Relaxed point defects in AsS2 (P21)

Each is one defect in a periodic cell, named by the atoms that it adds and removes. Nearby atoms may have rearranged, and its site needn't be the most stable one. Unless it was free, the lattice is the bulk crystal's, which may come from another functional.

C in place of one S atom (As24CS47, charge +3, atomic moments summing to 0.7 μB), loosely relaxed in r2SCAN+rVV10:
72
Lattice="0 -10.0069 0 -9.3776 0 7.586 -12.0844 0 -7.638" pbc="T T T"
S -11.957 -7.096 -6.81
As -11.725 -4.869 -6.581
S -10.244 -9.935 -6.058
S -14.566 -5.239 -5.102
S -13.211 -2.127 -5.073
C -9.532 -0.523 -4.745
As -13.286 -9.996 -4.531
S -10.828 -4.817 -4.439
As -10.251 -6.971 -4.186
As -9.309 -2.191 -3.675
As -16.159 -2.114 -3.674
S -8.6 -9.988 -3.454
S -15.484 -9.927 -3.388
As -6.549 -4.984 -2.957
As -13.747 -4.986 -2.949
S -13.181 -7.128 -2.66
S -6.116 -7.149 -2.648
S -11.945 -0.19 -2.614
S -4.627 -0.241 -2.636
S -11.243 -2.079 -2.403
S -18.071 -2.047 -2.436
S -9.48 -6.705 -1.982
S -16.619 -6.807 -1.935
S -15.766 -4.965 -1.751
S -8.623 -4.887 -1.786
As -14.617 -9.91 -1.087
S -14.432 -2.141 -0.869
S -7.109 -2.173 -0.742
As -19.412 -7.104 -0.57
As -5.128 -7.121 -0.554
As -7.093 -9.981 -0.496
As -12.235 -7.109 -0.534
S -19.205 -4.87 -0.305
S -11.989 -4.896 -0.214
S -4.869 -4.911 -0.214
S -16.546 -9.881 0.098
S -2.407 -9.914 0.086
S -9.215 -9.932 0.276
As -16.346 -2.128 0.444
As -2.097 -2.122 0.398
As -9.09 -2.194 0.539
S -14.162 -7.107 0.767
S -7.064 -7.115 0.782
As -13.869 -4.891 1.128
As -6.744 -4.909 1.137
S -12.816 -9.98 1.595
S -5.772 -9.938 1.694
S -11.979 -1.829 1.785
S -4.889 -1.781 1.78
S -17.619 -7.035 2.245
S -10.464 -7.113 2.322
S -3.323 -7.082 2.336
S -9.654 -5.262 2.532
S -16.76 -5.204 2.476
S -15.442 -2.118 2.55
S -8.194 -2.186 2.667
As -14.824 -9.988 2.809
As -7.908 -9.997 3.007
S -13.01 -4.928 3.266
S -5.881 -4.895 3.267
As -12.471 -7.093 3.499
As -5.314 -7.042 3.527
As -11.197 -2.112 3.974
S -10.632 -9.938 4.232
As -8.856 -5.003 4.7
S -8.294 -7.149 4.967
S -6.841 -0.197 5.049
S -13.195 -2.107 5.128
S -11.704 -6.868 5.692
S -10.878 -5.018 5.899
As -9.863 -9.87 6.404
S -9.524 -2.08 6.754

Co in place of one As atom (As23CoS48, charge -2, atomic moments summing to 3.4 μB), loosely relaxed in r2SCAN+rVV10:
72
Lattice="0 -10.0069 0 -9.3776 0 7.586 -12.0844 0 -7.638" pbc="T T T"
S -11.976 -7.093 -6.752
As -11.656 -4.887 -6.353
S -10.656 -9.99 -5.957
S -9.799 -1.826 -5.748
S -14.643 -5.178 -5.122
S -8.324 -7.106 -5.024
S -13.221 -2.127 -5.05
As -12.674 -9.974 -4.774
S -10.834 -4.929 -4.214
As -10.416 -7.142 -3.914
As -16.156 -2.066 -3.605
As -8.994 -2.069 -3.561
S -15.633 -9.903 -3.375
S -8.484 -9.894 -3.38
As -13.742 -5.047 -2.948
As -6.652 -4.918 -2.794
S -13.274 -7.171 -2.742
S -6.017 -7.103 -2.592
S -11.854 -0.245 -2.622
S -4.675 -0.196 -2.631
S -18.181 -2.09 -2.452
S -11.023 -2.1 -2.417
S -3.863 -2.058 -2.411
S -16.629 -6.827 -1.91
S -9.886 -7.097 -1.713
S -15.77 -4.992 -1.714
S -8.446 -4.84 -1.496
As -14.754 -9.836 -1.241
As -7.704 -9.753 -1.233
Co -12 -6.727 -0.885
S -14.442 -2.061 -0.912
S -7.299 -1.976 -0.94
As -5.06 -7.121 -0.524
As -19.406 -7.125 -0.446
S -4.836 -4.896 -0.177
S -11.935 -4.583 -0.17
S -19.128 -4.92 -0.112
S -16.631 -9.893 0.122
S -9.557 -9.908 0.126
S -2.314 -9.907 0.152
As -16.328 -2.113 0.426
As -9.193 -2.13 0.375
As -2.046 -2.123 0.462
S -13.62 -7.19 0.742
S -6.995 -7.123 0.819
As -13.755 -4.97 1.028
As -6.766 -4.895 1.101
S -12.796 -9.964 1.635
S -5.689 -9.965 1.643
S -4.864 -1.816 1.846
S -11.999 -1.83 1.86
S -10.391 -7.042 2.344
S -3.338 -7.05 2.339
S -15.39 -2.093 2.533
S -8.264 -2.116 2.521
S -16.881 -5.255 2.644
S -9.583 -5.201 2.606
As -7.722 -9.979 2.813
As -14.83 -9.938 2.783
S -12.991 -4.883 3.262
S -5.896 -4.906 3.292
As -12.462 -7.021 3.437
As -5.344 -7.048 3.533
As -11.217 -2.072 4.024
S -10.662 -9.909 4.272
As -8.786 -4.971 4.774
S -6.917 -0.233 4.98
S -8.241 -7.121 5.055
S -11.662 -6.823 5.687
S -10.812 -4.986 5.942
As -9.802 -9.877 6.395
S -9.492 -2.091 6.749

Co in place of one As atom (As23CoS48, atomic moments summing to 1.8 μB), loosely relaxed in r2SCAN+rVV10:
72
Lattice="0 -10.0069 0 -9.3776 0 7.586 -12.0844 0 -7.638" pbc="T T T"
S -12.297 -7.282 -6.916
S -10.601 -9.951 -5.991
Co -12.008 -5.375 -5.933
S -9.753 -1.793 -5.77
S -8.303 -7.029 -5.199
S -14.154 -5.207 -5.065
S -13.14 -2.162 -5.113
As -12.628 -9.993 -4.844
S -10.861 -4.885 -4.129
As -10.258 -7.033 -3.944
As -16.122 -2.053 -3.639
As -8.984 -2.042 -3.601
S -15.571 -9.898 -3.394
S -8.433 -9.887 -3.344
As -6.606 -4.929 -2.881
As -13.475 -4.949 -2.736
S -11.841 -0.217 -2.661
S -13.121 -7.15 -2.556
S -6.061 -7.089 -2.645
S -4.683 -0.225 -2.645
S -18.134 -2.073 -2.466
S -10.997 -2.058 -2.437
S -16.479 -6.768 -1.954
S -9.392 -6.827 -1.778
S -15.636 -4.924 -1.749
S -8.597 -4.956 -1.632
As -14.716 -9.881 -1.257
As -7.553 -9.867 -1.218
S -14.417 -2.091 -0.913
S -7.247 -2.077 -0.877
As -5.114 -7.123 -0.54
As -12.246 -7.165 -0.427
As -19.708 -7.055 -0.425
S -12.041 -4.913 -0.214
S -4.791 -4.913 -0.218
S -2.319 -9.959 0.128
S -16.604 -9.895 0.088
S -9.436 -9.891 0.126
S -19.891 -4.875 0.169
As -2.019 -2.169 0.424
As -16.354 -2.111 0.394
As -9.167 -2.104 0.443
S -14.23 -7.109 0.809
S -6.997 -7.06 0.838
As -13.952 -4.886 1.133
As -6.637 -4.849 1.166
S -12.858 -9.957 1.602
S -5.668 -9.949 1.632
S -12.003 -1.794 1.789
S -4.838 -1.796 1.827
S -10.427 -7.008 2.346
S -3.029 -7.023 2.319
S -15.413 -2.117 2.511
S -16.848 -5.172 2.565
S -9.624 -5.145 2.573
S -8.236 -2.09 2.559
As -14.881 -9.969 2.788
As -7.679 -9.946 2.828
S -13.05 -4.881 3.235
S -5.668 -4.861 3.255
As -12.475 -7.038 3.466
As -5.052 -6.999 3.502
As -11.217 -2.035 3.966
S -10.685 -9.881 4.223
As -8.883 -4.899 4.768
S -8.274 -7.028 4.998
S -6.867 -0.211 4.98
S -13.224 -2.075 5.136
S -11.723 -6.798 5.644
S -10.938 -4.933 5.865
As -9.821 -9.889 6.355
S -9.49 -2.094 6.681

Co in place of one As atom (As23CoS48, charge +2), loosely relaxed in r2SCAN+rVV10:
72
Lattice="0 -10.0069 0 -9.3776 0 7.586 -12.0844 0 -7.638" pbc="T T T"
As -11.691 -4.554 -6.463
S -11.784 -6.888 -6.275
S -10.722 -9.794 -5.874
S -9.806 -1.602 -5.786
S -14.622 -5.131 -5.171
S -13.244 -2.063 -5.072
As -12.792 -9.916 -4.748
S -8.619 -7.019 -4.665
S -10.965 -4.601 -4.355
Co -10.834 -6.766 -4.239
As -16.167 -2.076 -3.608
As -9.05 -1.998 -3.623
S -15.653 -9.908 -3.378
S -8.403 -9.909 -3.27
As -13.659 -4.788 -3.096
S -12.71 -6.92 -2.961
As -6.383 -5.074 -2.823
S -5.979 -7.24 -2.567
S -9.282 -6.897 -2.564
S -4.682 -0.311 -2.607
S -11.907 -0.174 -2.611
S -3.841 -2.155 -2.398
S -18.162 -2.093 -2.427
S -11.053 -2.008 -2.436
S -16.461 -6.891 -1.947
S -8.691 -5.073 -1.943
S -15.559 -5.062 -1.767
As -14.747 -9.844 -1.261
As -7.515 -10.005 -1.14
S -7.297 -2.226 -0.863
S -14.452 -2.059 -0.911
As -11.939 -6.947 -0.608
As -5.112 -7.215 -0.392
As -19.295 -6.953 -0.298
S -4.946 -4.958 -0.208
S -11.866 -4.738 -0.19
S -19.091 -4.729 -0.11
S -16.616 -9.867 0.104
S -2.369 -9.86 0.124
S -9.427 -9.986 0.173
As -16.377 -2.087 0.379
As -2.134 -2.067 0.443
As -9.204 -2.195 0.516
S -13.867 -7.163 0.557
S -7.081 -7.16 0.838
As -13.8 -4.913 1.049
As -6.796 -4.943 1.227
S -12.822 -0.055 1.625
S -5.737 -0.007 1.656
S -11.992 -1.903 1.851
S -4.88 -1.847 1.856
S -3.254 -7.033 2.333
S -10.417 -7.131 2.415
S -15.454 -2.159 2.513
S -8.256 -2.172 2.613
S -16.931 -5.312 2.669
S -9.596 -5.284 2.705
As -14.831 -0.035 2.817
As -7.742 -0.003 2.868
S -13.073 -5.003 3.238
S -5.875 -4.959 3.328
As -12.454 -7.165 3.518
As -5.249 -7.105 3.556
As -11.198 -2.123 4.032
S -10.7 -9.954 4.244
As -8.85 -4.962 4.877
S -6.924 -0.247 5.02
S -8.261 -7.104 5.315
S -11.722 -6.882 5.713
S -10.916 -5.023 5.971
As -9.844 -9.865 6.375
S -9.55 -2.07 6.761

Co in place of one As atom (As23CoS48, charge +4), loosely relaxed in r2SCAN+rVV10:
72
Lattice="0 -10.0069 0 -9.3776 0 7.586 -12.0844 0 -7.638" pbc="T T T"
S -12.011 -7.159 -6.759
As -11.715 -4.94 -6.388
S -10.722 -0.013 -5.979
S -9.93 -1.884 -5.777
S -8.328 -7.141 -5.075
S -13.308 -2.131 -5.093
S -15.169 -7.175 -4.979
As -12.753 -9.983 -4.809
S -14.427 -5.305 -4.787
S -10.843 -4.921 -4.225
As -10.313 -7.065 -3.907
As -16.273 -2.111 -3.58
As -9.144 -2.093 -3.59
S -15.76 -9.95 -3.39
S -8.554 -9.94 -3.395
As -6.593 -5.019 -2.909
S -6.005 -7.159 -2.644
As -13.803 -4.781 -2.631
S -4.693 -0.255 -2.647
S -11.953 -0.201 -2.636
S -18.309 -2.168 -2.462
S -11.179 -2.066 -2.448
S -3.964 -2.108 -2.279
S -12.954 -6.913 -1.897
S -16.58 -6.873 -1.788
S -9.507 -6.74 -1.618
S -8.528 -4.928 -1.557
S -15.814 -4.99 -1.543
As -14.908 -9.852 -1.271
As -7.625 -9.888 -1.305
S -14.619 -2.08 -0.942
S -7.298 -2.093 -0.893
As -19.466 -7.171 -0.479
As -5.018 -7.21 -0.532
Co -11.351 -6.56 -0.262
S -4.62 -5.022 -0.156
S -19.255 -4.942 -0.204
S -11.403 -4.441 -0.13
S -16.782 -9.908 0.099
S -9.488 -9.836 0.074
S -13.412 -7.056 0.067
S -2.449 -9.853 0.218
As -16.547 -2.121 0.388
As -9.214 -2.043 0.38
As -2.344 -2.075 0.541
S -6.881 -7.141 0.827
As -13.173 -3.819 1.133
As -6.514 -4.921 1.162
S -13.032 -0.173 1.423
S -5.738 -0.015 1.655
S -10.519 -6.904 1.799
S -4.957 -1.888 1.848
S -12.003 -1.849 1.819
S -9.438 -5.224 2.384
S -15.52 -2.208 2.509
S -8.36 -2.145 2.507
S -16.874 -5.29 2.581
As -7.774 -10.004 2.818
As -14.944 -0.075 2.802
As -12.533 -6.876 3.143
S -12.903 -4.693 3.246
S -5.738 -4.97 3.336
As -5.202 -7.128 3.637
S -10.777 -9.936 4.298
As -11.138 -2.141 4.455
As -8.773 -5.124 4.636
S -8.235 -7.259 4.983
S -7.021 -0.305 4.986
S -11.667 -6.928 5.304
S -10.835 -5.136 5.738
As -9.947 -9.841 6.439
S -9.788 -2.122 6.603

Co in place of one As atom (As23CoS48, charge -4), loosely relaxed in r2SCAN+rVV10:
72
Lattice="0 -10.0069 0 -9.3776 0 7.586 -12.0844 0 -7.638" pbc="T T T"
S -11.797 -7.308 -6.705
Co -12.243 -5.067 -6.608
S -10.508 -9.853 -5.974
S -9.799 -1.721 -5.65
As -12.818 -9.884 -5.253
S -8.432 -6.999 -5.26
S -14.253 -5.171 -5.339
S -12.921 -2.041 -4.898
S -11.141 -4.862 -4.6
As -10.564 -7.004 -4.257
As -15.969 -1.979 -3.783
As -9.131 -1.986 -3.467
S -15.438 -9.83 -3.449
S -8.481 -9.859 -3.22
As -13.411 -4.867 -3.109
As -6.828 -4.917 -2.919
S -13.17 -7.062 -2.72
S -6.423 -7.115 -2.717
S -4.754 -0.3 -2.608
S -17.917 -2.016 -2.501
S -3.889 -2.118 -2.294
S -11.885 -0.091 -2.267
S -16.501 -6.653 -2.121
S -11.007 -1.938 -2.121
S -9.715 -6.702 -1.963
S -15.632 -4.816 -1.997
S -8.843 -4.876 -1.719
As -14.359 -9.89 -1.407
As -7.535 -9.852 -1.118
S -14.315 -2.079 -0.958
As -5.034 -7.155 -0.87
S -7.225 -2.07 -0.789
As -12.266 -7.038 -0.581
As -19.341 -7.033 -0.405
S -5.051 -4.955 -0.347
S -12.11 -4.821 -0.194
S -19.598 -4.823 -0.079
S -16.43 -9.816 0.078
S -9.358 -9.891 0.306
S -1.973 -9.918 0.344
As -16.307 -1.995 0.278
As -1.145 -2.991 0.525
S -14.346 -7.078 0.587
As -9.105 -2.122 0.574
S -7.415 -7.13 0.984
As -14.115 -4.88 1.003
As -6.937 -5.035 1.055
S -5.672 -9.862 1.623
S -12.738 -0.014 1.747
S -4.779 -1.686 1.757
S -11.916 -1.852 2.04
S -3.126 -6.992 2.164
S -17.068 -5.115 2.516
S -15.41 -2.14 2.457
S -10.738 -7.026 2.621
S -8.145 -2.094 2.679
As -14.856 -0.02 2.791
As -7.648 -9.923 2.897
S -10.028 -5.167 3.041
S -5.808 -4.805 3.101
S -13.399 -4.932 3.186
As -12.935 -7.138 3.407
As -5.182 -6.901 3.382
As -11.194 -2.089 4.267
S -10.651 -9.96 4.507
S -6.673 -0.158 4.985
S -8.218 -7.104 5.101
As -8.85 -4.934 5.117
S -12.412 -7.175 5.582
As -9.559 -9.917 6.585
S -10.576 -5.052 6.593
S -8.895 -2.072 6.813

Co in place of one As atom (As23CoS48, charge -3, atomic moments summing to 2.7 μB), relaxed in r2SCAN+rVV10:
72
Lattice="0 -10.0069 0 -9.3776 0 7.586 -12.0844 0 -7.638" pbc="T T T"
S -12.025 -7.039 -6.813
Co -11.649 -4.791 -6.484
S -10.715 -9.819 -6.038
S -9.978 -1.676 -5.728
As -13.041 -9.863 -5.375
S -8.379 -6.955 -5.263
S -14.582 -5.235 -5.011
S -13.07 -2.058 -5.023
S -10.945 -4.724 -4.293
As -10.46 -6.852 -4.135
As -16.07 -2.075 -3.652
As -9.309 -1.988 -3.542
S -15.568 -9.929 -3.362
S -8.646 -9.84 -3.299
As -13.736 -4.948 -2.882
As -6.7 -4.902 -2.873
S -6.09 -7.054 -2.654
S -13.193 -7.107 -2.612
S -4.762 -0.201 -2.598
S -18.075 -2.101 -2.452
S -3.9 -2.03 -2.324
S -12.061 -0.118 -2.286
S -11.165 -1.958 -2.164
S -16.587 -6.848 -1.92
S -9.535 -6.788 -1.901
S -15.785 -4.984 -1.706
S -8.673 -4.959 -1.64
As -14.433 -9.959 -1.344
As -7.679 -9.83 -1.233
S -14.434 -2.144 -0.851
S -7.344 -2.039 -0.869
As -5.094 -7.107 -0.565
As -12.238 -7.094 -0.505
As -19.508 -7.045 -0.443
S -19.304 -4.819 -0.432
S -12.057 -4.856 -0.204
S -4.79 -4.912 -0.18
S -9.473 -9.859 0.227
S -2.108 -9.869 0.237
S -16.545 -9.825 0.166
As -16.422 -1.991 0.414
As -9.253 -2.083 0.454
As -1.276 -3.128 0.588
S -14.205 -7.094 0.807
S -6.982 -7.104 0.796
As -13.929 -4.877 1.152
As -6.694 -4.891 1.169
S -5.66 -0.013 1.644
S -12.895 -9.948 1.668
S -4.792 -1.845 1.831
S -12.054 -1.78 1.916
S -10.454 -7.066 2.269
S -3.299 -7.09 2.383
S -9.526 -5.26 2.505
S -16.891 -5.127 2.561
S -15.496 -2.09 2.574
S -8.28 -2.12 2.59
As -14.959 -9.959 2.811
As -7.665 -9.997 2.86
S -13.005 -4.885 3.257
S -5.833 -4.94 3.296
As -12.422 -7.041 3.488
As -5.31 -7.107 3.575
As -11.272 -2.007 4.113
S -10.697 -9.88 4.377
As -8.65 -4.996 4.755
S -8.261 -7.172 4.977
S -6.807 -0.244 4.985
S -11.597 -6.773 5.635
S -10.776 -4.919 5.753
As -9.69 -9.96 6.49
S -9.149 -2.155 6.761

Co in place of one As atom (As23CoS48, charge -1, atomic moments summing to 2.7 μB), loosely relaxed in r2SCAN+rVV10:
72
Lattice="0 -10.0069 0 -9.3776 0 7.586 -12.0844 0 -7.638" pbc="T T T"
S -12.087 -7.418 -6.801
S -10.611 -9.973 -6.018
Co -12.008 -5.286 -6.004
S -9.788 -1.839 -5.762
S -8.276 -7.038 -5.185
S -14.273 -5.142 -5.097
S -13.172 -2.151 -5.126
As -12.632 -9.971 -4.883
S -10.809 -4.89 -4.117
As -10.252 -7.006 -3.937
As -9.03 -2.083 -3.596
As -16.16 -2.03 -3.64
S -15.62 -9.872 -3.392
S -8.477 -9.918 -3.345
As -13.494 -4.915 -2.852
As -6.59 -4.935 -2.861
S -11.865 -0.216 -2.688
S -13.141 -7.113 -2.604
S -6.022 -7.09 -2.619
S -4.73 -0.222 -2.645
S -18.171 -2.051 -2.461
S -3.9 -2.076 -2.454
S -11.05 -2.069 -2.444
S -16.494 -6.726 -1.944
S -9.36 -6.876 -1.752
S -15.62 -4.892 -1.77
S -8.567 -5.006 -1.603
As -14.753 -9.834 -1.263
As -7.604 -9.858 -1.226
S -7.292 -2.069 -0.859
S -14.46 -2.046 -0.927
As -12.239 -7.141 -0.479
As -5.081 -7.102 -0.509
As -19.588 -6.932 -0.368
S -11.998 -4.907 -0.205
S -4.81 -4.886 -0.195
S -19.852 -4.728 -0.056
S -16.645 -9.887 0.078
S -9.49 -9.897 0.122
S -2.35 -9.94 0.136
As -2.06 -2.157 0.417
As -16.4 -2.107 0.384
As -9.212 -2.106 0.452
S -14.21 -7.071 0.782
S -6.97 -7.062 0.863
As -13.905 -4.856 1.127
As -6.675 -4.842 1.182
S -12.895 -9.953 1.603
S -5.723 -9.932 1.643
S -12.051 -1.794 1.798
S -4.889 -1.779 1.832
S -10.425 -7.028 2.326
S -3.079 -6.993 2.31
S -15.453 -2.104 2.5
S -16.82 -5.187 2.585
S -9.585 -5.186 2.606
S -8.289 -2.079 2.572
As -14.921 -9.959 2.785
As -7.737 -9.931 2.838
S -13.018 -4.887 3.242
S -5.73 -4.838 3.277
As -12.443 -7.044 3.465
As -5.089 -6.968 3.516
As -11.256 -2.042 3.979
S -10.74 -9.886 4.229
As -8.818 -4.939 4.839
S -8.244 -7.069 5.032
S -6.916 -0.195 4.988
S -11.686 -6.824 5.653
S -10.909 -4.967 5.91
As -9.85 -9.853 6.368
S -9.545 -2.082 6.674

Co in place of one As atom (As23CoS48, charge +1, atomic moments summing to 1 μB), loosely relaxed in r2SCAN+rVV10:
72
Lattice="0 -10.0069 0 -9.3776 0 7.586 -12.0844 0 -7.638" pbc="T T T"
As -11.632 -4.653 -6.411
S -11.713 -6.978 -6.276
S -10.69 -9.881 -5.925
S -9.769 -1.682 -5.774
S -8.681 -6.929 -5.144
S -14.557 -5.212 -5.132
S -13.235 -2.114 -5.061
As -12.74 -9.97 -4.775
S -10.815 -4.623 -4.326
Co -10.583 -6.772 -4.153
As -16.166 -2.093 -3.606
As -8.969 -1.945 -3.598
S -15.633 -9.93 -3.38
S -8.437 -9.813 -3.296
As -13.597 -4.915 -3.043
S -12.759 -7.054 -2.896
As -6.648 -5.014 -2.845
S -6.171 -7.175 -2.583
S -4.674 -0.256 -2.624
S -11.877 -0.194 -2.629
S -18.167 -2.101 -2.43
S -3.866 -2.118 -2.413
S -10.99 -2.012 -2.425
S -9.639 -6.695 -2.12
S -16.447 -6.907 -1.938
S -15.541 -5.082 -1.771
S -8.725 -4.94 -1.755
As -14.727 -9.868 -1.266
As -7.542 -9.907 -1.17
S -14.408 -2.08 -0.911
S -7.281 -2.128 -0.877
As -11.984 -7.061 -0.579
As -5.194 -7.184 -0.474
As -19.278 -7.003 -0.334
S -4.925 -4.954 -0.187
S -19.114 -4.771 -0.18
S -11.861 -4.849 -0.218
S -16.596 -9.891 0.098
S -2.353 -9.898 0.142
S -9.438 -9.93 0.165
As -16.323 -2.106 0.397
As -9.195 -2.147 0.476
As -2.123 -2.108 0.454
S -13.984 -7.159 0.636
S -7.101 -7.121 0.861
As -13.788 -4.941 1.059
As -6.764 -4.914 1.235
S -12.809 -0.007 1.618
S -5.721 -9.997 1.669
S -11.995 -1.864 1.838
S -4.884 -1.842 1.86
S -3.248 -7.088 2.335
S -10.432 -7.156 2.416
S -15.416 -2.12 2.525
S -16.873 -5.309 2.571
S -8.266 -2.147 2.588
S -9.603 -5.311 2.672
As -14.831 -9.983 2.799
As -7.734 -9.997 2.872
S -13.039 -4.971 3.236
S -5.854 -4.96 3.351
As -12.492 -7.129 3.504
As -5.236 -7.105 3.555
As -11.222 -2.113 4.021
S -10.682 -9.955 4.261
As -8.877 -5.008 4.851
S -6.92 -0.249 5.029
S -8.284 -7.139 5.276
S -11.757 -6.88 5.706
S -10.924 -5.032 5.975
As -9.827 -9.901 6.391
S -9.55 -2.114 6.758

Co in place of one As atom (As23CoS48, charge +3, atomic moments summing to 0.8 μB), loosely relaxed in r2SCAN+rVV10:
72
Lattice="0 -10.0069 0 -9.3776 0 7.586 -12.0844 0 -7.638" pbc="T T T"
S -12.004 -7.157 -6.734
As -11.726 -4.934 -6.381
S -10.728 0.001 -6.015
S -9.885 -1.85 -5.791
S -8.318 -7.114 -5.075
S -13.289 -2.135 -5.108
S -15.194 -7.172 -4.988
As -12.748 -9.977 -4.824
S -14.438 -5.301 -4.813
S -10.862 -4.91 -4.217
As -10.315 -7.052 -3.925
As -16.255 -2.143 -3.6
As -9.114 -2.076 -3.607
S -15.747 -9.972 -3.413
S -8.513 -9.923 -3.388
As -6.591 -5.008 -2.883
As -13.831 -4.79 -2.659
S -11.945 -0.189 -2.669
S -5.999 -7.147 -2.632
S -4.694 -0.25 -2.645
S -18.281 -2.173 -2.459
S -11.121 -2.039 -2.451
S -3.958 -2.113 -2.322
S -12.939 -6.904 -1.905
S -16.581 -6.879 -1.794
S -9.511 -6.728 -1.631
S -15.806 -5.002 -1.522
S -8.527 -4.919 -1.549
As -14.885 -9.86 -1.304
As -7.618 -9.893 -1.28
S -14.589 -2.082 -0.943
S -7.291 -2.099 -0.878
As -19.454 -7.187 -0.454
As -5.028 -7.199 -0.507
Co -11.36 -6.536 -0.27
S -19.265 -4.948 -0.207
S -4.635 -5.01 -0.132
S -11.422 -4.404 -0.133
S -16.752 -9.893 0.08
S -9.489 -9.88 0.086
S -13.429 -7.06 0.051
S -2.454 -9.882 0.177
As -16.525 -2.104 0.372
As -9.203 -2.084 0.404
As -2.324 -2.097 0.529
S -6.892 -7.134 0.848
As -6.527 -4.914 1.193
As -13.19 -3.804 1.156
S -13.013 -0.125 1.442
S -5.752 -0.027 1.646
S -10.534 -6.886 1.815
S -4.954 -1.901 1.844
S -11.998 -1.825 1.81
S -9.437 -5.233 2.417
S -15.495 -2.188 2.505
S -8.355 -2.152 2.533
S -16.869 -5.258 2.601
As -14.938 -0.046 2.807
As -7.759 -0.002 2.835
As -12.546 -6.865 3.155
S -12.91 -4.684 3.268
S -5.752 -4.982 3.362
As -5.218 -7.145 3.634
S -10.778 -9.94 4.286
As -11.153 -2.138 4.401
As -8.781 -5.139 4.676
S -8.23 -7.268 5.006
S -6.998 -0.307 4.996
S -11.674 -6.952 5.318
S -10.851 -5.156 5.764
As -9.935 -9.84 6.426
S -9.789 -2.123 6.585

Fe in place of one As atom (As23FeS48, charge -3, atomic moments summing to 3.7 μB), loosely relaxed in r2SCAN+rVV10:
72
Lattice="0 -10.0069 0 -9.3776 0 7.586 -12.0844 0 -7.638" pbc="T T T"
S -12.018 -6.714 -6.688
As -11.601 -4.466 -6.446
S -9.415 -2.028 -5.853
S -10.756 -9.241 -5.552
S -14.606 -5.136 -5.071
S -13.093 -1.93 -4.99
As -12.664 -9.669 -4.589
Fe -10.398 -7.139 -4.471
S -10.943 -4.812 -4.367
As -8.953 -2.216 -3.658
As -16.053 -2.022 -3.471
S -8.367 -0.021 -3.352
S -15.645 -9.869 -3.214
As -13.632 -4.901 -2.965
As -6.837 -5.078 -2.939
S -6.082 -7.196 -2.66
S -13.174 -7.093 -2.729
S -11.034 -2.053 -2.553
S -4.671 -0.269 -2.594
S -11.724 -0.15 -2.485
S -18.144 -2.091 -2.38
S -3.788 -2.092 -2.351
S -9.648 -7.161 -2.071
S -16.581 -6.759 -1.906
S -8.83 -5.286 -1.811
S -15.708 -4.919 -1.719
As -7.556 -9.948 -1.248
As -14.672 -0.047 -1.09
S -14.344 -2.194 -1.006
S -7.239 -2.166 -0.833
As -12.136 -7.165 -0.662
As -5.163 -7.17 -0.557
As -19.475 -6.992 -0.324
S -11.964 -4.946 -0.275
S -4.878 -4.958 -0.216
S -19.105 -4.77 -0.225
S -9.445 -9.989 0.122
S -2.326 -9.795 0.178
S -16.583 -9.987 0.263
As -9.143 -2.186 0.461
As -1.949 -1.999 0.607
S -14.124 -7.174 0.749
As -16.684 -2.211 0.682
S -7.062 -7.142 0.798
As -13.901 -4.971 1.052
As -6.756 -4.931 1.131
S -5.661 -9.982 1.684
S -12.858 -0.007 1.661
S -11.979 -1.831 1.897
S -4.772 -1.796 1.944
S -17.708 -7.122 2.106
S -10.435 -7.083 2.339
S -3.313 -7.007 2.391
S -16.776 -5.31 2.457
S -9.631 -5.225 2.549
S -15.363 -2.24 2.603
S -8.219 -2.138 2.601
As -14.922 -0.063 2.829
As -7.67 -9.99 2.861
S -13.022 -4.925 3.21
S -5.907 -4.898 3.27
As -12.482 -7.062 3.473
As -5.303 -7.038 3.592
As -11.163 -2.031 4.066
S -10.666 -9.864 4.276
As -8.826 -4.957 4.735
S -6.887 -0.244 5.027
S -8.282 -7.067 5.067
S -11.708 -6.776 5.664
S -10.893 -4.917 5.86
As -9.828 -9.739 6.441
S -9.419 -1.912 6.832

Fe in place of one As atom (As23FeS48, charge -1, atomic moments summing to 3.7 μB), loosely relaxed in r2SCAN+rVV10:
72
Lattice="0 -10.0069 0 -9.3776 0 7.586 -12.0844 0 -7.638" pbc="T T T"
S -12.036 -7.411 -6.773
Fe -12.042 -5.195 -6.094
S -10.574 -9.99 -6.008
S -9.747 -1.851 -5.76
S -8.282 -7.036 -5.201
S -14.302 -5.16 -5.147
S -13.135 -2.159 -5.121
As -12.603 -9.975 -4.876
S -10.814 -4.912 -4.15
As -10.273 -7.039 -3.976
As -8.996 -2.077 -3.589
As -16.129 -2.042 -3.631
S -15.587 -9.884 -3.384
S -8.436 -9.921 -3.335
As -13.517 -4.928 -2.91
As -6.606 -4.946 -2.869
S -11.825 -0.232 -2.686
S -13.156 -7.123 -2.633
S -6.038 -7.096 -2.619
S -4.69 -0.226 -2.629
S -18.136 -2.061 -2.449
S -11.01 -2.084 -2.429
S -3.861 -2.079 -2.434
S -16.505 -6.727 -1.948
S -9.38 -6.876 -1.785
S -15.625 -4.897 -1.793
S -8.589 -5.006 -1.618
As -14.718 -9.852 -1.257
As -7.573 -9.865 -1.21
S -14.416 -2.06 -0.917
S -7.262 -2.077 -0.85
As -12.247 -7.14 -0.509
As -5.104 -7.113 -0.503
As -19.543 -6.971 -0.379
S -12.005 -4.907 -0.231
S -4.848 -4.894 -0.194
S -19.756 -4.749 -0.133
S -16.604 -9.899 0.092
S -9.458 -9.905 0.136
S -2.309 -9.93 0.151
As -16.352 -2.118 0.396
As -2.05 -2.149 0.43
As -9.18 -2.114 0.468
S -14.212 -7.082 0.768
S -7.003 -7.08 0.857
As -13.902 -4.87 1.112
As -6.715 -4.862 1.187
S -12.851 -9.958 1.617
S -5.695 -9.935 1.655
S -12.009 -1.8 1.816
S -4.86 -1.781 1.843
S -10.447 -7.039 2.33
S -3.151 -7.019 2.319
S -15.408 -2.111 2.513
S -16.828 -5.185 2.571
S -9.604 -5.198 2.618
S -8.253 -2.092 2.587
As -14.876 -9.966 2.798
As -7.708 -9.943 2.853
S -13.033 -4.887 3.24
S -5.771 -4.854 3.282
As -12.458 -7.043 3.473
As -5.141 -6.993 3.527
As -11.216 -2.051 3.999
S -10.697 -9.895 4.247
As -8.816 -4.956 4.85
S -8.271 -7.094 5.047
S -6.881 -0.205 5.002
S -11.702 -6.819 5.668
S -10.909 -4.968 5.941
As -9.806 -9.87 6.384
S -9.525 -2.102 6.688
